Relaxed structures from a DFT study of VF5 (Pnma)

They can include metastable forms and reference structures, such as a clean host or a free molecule. Learned potentials proposed many of the starting structures, and made any amorphous part.

A crystal (VF5), relaxed in rev-vdW-DF2:
{"group": "Pnma", "cell": {"a": 7.505, "b": 5.445, "c": 16.551}, "sites": [["F", "4c", 0.0248, 0.75, 0.2178], ["F", "4c", 0.0254, 0.75, 0.7466], ["F", "4c", 0.1391, 0.75, 0.5461], ["F", "4c", 0.2409, 0.25, 0.5393], ["F", "8d", 0.023, 0.0157, 0.9158], ["F", "8d", 0.1062, 0.0159, 0.3757], ["F", "8d", 0.2278, 0.0007, 0.6652], ["V", "4c", 0.0415, 0.75, 0.6417], ["V", "4c", 0.1084, 0.75, 0.1198]]}
